Relaxed crystal structures

RhP2 (P21/c), relaxed in HSE06:
{"group": "P2_1/c", "cell": {"a": 5.722, "b": 5.78, "c": 5.82, "beta": 112.78}, "sites": [["Rh", "4e", 0.228, 0.0015, 0.2099], ["P", "4e", 0.1656, 0.123, 0.8121], ["P", "4e", 0.3394, 0.6205, 0.1323]]}

ScOF (P21/c), relaxed in r2SCAN0:
{"group": "P2_1/c", "cell": {"a": 5.152, "b": 5.122, "c": 5.218, "beta": 99.89}, "sites": [["Sc", "4e", 0.1917, 0.0269, 0.2878], ["O", "4e", 0.0435, 0.7464, 0.5122], ["F", "4e", 0.4433, 0.1746, 0.6573]]}

Bi2ZnF8 (C2/m), relaxed in HSE06:
{"group": "C2/m", "cell": {"a": 9.921, "b": 7.313, "c": 4.81, "beta": 110.71}, "sites": [["Bi", "4i", 0.3217, 0, 0.6606], ["Zn", "2a", 0, 0, 0], ["F", "4i", 0.1318, 0, 0.7666], ["F", "4i", 0.4127, 0, 0.1535], ["F", "8j", 0.1405, 0.1893, 0.2654]]}

La5NiI5 (C2/m), relaxed in HSE06:
{"group": "C2/m", "cell": {"a": 13.815, "b": 6.349, "c": 9.303, "beta": 110.54}, "sites": [["La", "2a", 0, 0, 0], ["La", "4i", 0.3254, 0, 0.134], ["La", "4i", 0.3682, 0, 0.7428], ["Ni", "2b", 0, 0.5, 0], ["I", "2d", 0, 0.5, 0.5], ["I", "4i", 0.1448, 0, 0.7878], ["I", "4i", 0.1769, 0, 0.3585]]}

La5NiI5 (C2/m), relaxed in HSE06:
{"group": "C2/m", "cell": {"a": 14.644, "b": 13.707, "c": 7.837, "beta": 99.2}, "sites": [["La", "4i", 0.1043, 0, 0.9056], ["La", "8j", 0.1163, 0.3019, 0.8913], ["La", "8j", 0.112, 0.1626, 0.3336], ["Ni", "4g", 0, 0.1682, 0], ["I", "2b", 0, 0.5, 0], ["I", "2c", 0, 0, 0.5], ["I", "4h", 0, 0.3416, 0.5], ["I", "4i", 0.2696, 0, 0.2532], ["I", "8j", 0.245, 0.3511, 0.2742]]}
